Relaxed crystal structures

SrMgCr(PO4)2 (P-1), relaxed in r2SCAN+U:
{"group": "P-1", "cell": {"a": 5.649, "b": 6.592, "c": 9.251, "alpha": 109.32, "beta": 102.17, "gamma": 98.69}, "sites": [["Sr", "2i", 0.2341, 0.2033, 0.4415], ["Mg", "2i", 0.5052, 0.4187, 0.1485], ["Cr", "2i", 0.1392, 0.8537, 0.0441], ["P", "2i", 0.1165, 0.5781, 0.2614], ["P", "2i", 0.3402, 0.0246, 0.7951], ["O", "2i", 0.121, 0.9311, 0.8486], ["O", "2i", 0.1303, 0.411, 0.0997], ["O", "2i", 0.1352, 0.4777, 0.7043], ["O", "2i", 0.1593, 0.8086, 0.2539], ["O", "2i", 0.2488, 0.9895, 0.6208], ["O", "2i", 0.3407, 0.5581, 0.3797], ["O", "2i", 0.4544, 0.1069, 0.1773], ["O", "2i", 0.4554, 0.2731, 0.904]]}

CuCrSbO6 (P42nm), relaxed in r2SCAN+U:
{"group": "P4_2nm", "cell": {"a": 4.512, "c": 9.05}, "sites": [["Cu", "2a", 0, 0, 0], ["Cr", "2a", 0, 0, 0.3329], ["Sb", "2a", 0, 0, 0.6655], ["O", "4c", 0.1919, 0.1919, 0.1708], ["O", "4c", 0.1937, 0.1937, 0.495], ["O", "4c", 0.2042, 0.2042, 0.8319]]}

CuCrTeO6 (Pnn2), relaxed in r2SCAN+U:
{"group": "Pnn2", "cell": {"a": 4.492, "b": 4.58, "c": 9.011}, "sites": [["Cu", "2a", 0, 0, 0], ["Cr", "2a", 0, 0, 0.3313], ["Te", "2a", 0, 0, 0.6658], ["O", "4c", 0.2077, 0.1767, 0.5013], ["O", "4c", 0.21, 0.1812, 0.8275], ["O", "4c", 0.2156, 0.1828, 0.1674]]}

Cr3Ta8O24 (Pmm2), relaxed in r2SCAN+U:
{"group": "Pmm2", "cell": {"a": 6.675, "b": 6.674, "c": 9.111}, "sites": [["Cr", "1a", 0, 0, 0], ["Cr", "1b", 0, 0.5, 0.4947], ["Cr", "1c", 0.5, 0, 0.5003], ["Ta", "1a", 0, 0, 0.3335], ["Ta", "1a", 0, 0, 0.6669], ["Ta", "1b", 0, 0.5, 0.162], ["Ta", "1b", 0, 0.5, 0.8275], ["Ta", "1c", 0.5, 0, 0.1691], ["Ta", "1c", 0.5, 0, 0.8066], ["Ta", "1d", 0.5, 0.5, 0.3629], ["Ta", "1d", 0.5, 0.5, 0.9902], ["O", "2e", 0.1946, 0, 0.4986], ["O", "2e", 0.195, 0, 0.8309], ["O", "2e", 0.1983, 0, 0.168], ["O", "2f", 0.2853, 0.5, 0.484], ["O", "2f", 0.2876, 0.5, 0.8557], ["O", "2f", 0.3022, 0.5, 0.1665], ["O", "2g", 0, 0.2988, 0.3279], ["O", "2g", 0, 0.301, 0.6659], ["O", "2g", 0, 0.3025, 0.0017], ["O", "2h", 0.5, 0.1898, 0.6641], ["O", "2h", 0.5, 0.1968, 0.0038], ["O", "2h", 0.5, 0.197, 0.3265]]}

Cr3Ta8O24 (P2/m), relaxed in r2SCAN+U:
{"group": "P2/m", "cell": {"a": 6.665, "b": 6.667, "c": 9.122, "beta": 90.25}, "sites": [["Cr", "1a", 0, 0, 0], ["Cr", "1e", 0.5, 0.5, 0], ["Cr", "1f", 0, 0.5, 0.5], ["Ta", "2m", 0.0233, 0, 0.3389], ["Ta", "2m", 0.4854, 0, 0.8259], ["Ta", "2n", 0.0005, 0.5, 0.1656], ["Ta", "2n", 0.499, 0.5, 0.3339], ["O", "2i", 0, 0.3039, 0], ["O", "2j", 0.5, 0.194, 0], ["O", "2m", 0.1875, 0, 0.5061], ["O", "2m", 0.1915, 0, 0.8294], ["O", "2m", 0.1988, 0, 0.1673], ["O", "2n", 0.2984, 0.5, 0.1624], ["O", "2n", 0.298, 0.5, 0.835], ["O", "2n", 0.3054, 0.5, 0.5006], ["O", "4o", 0.0044, 0.3032, 0.331], ["O", "4o", 0.4962, 0.2132, 0.3103]]}
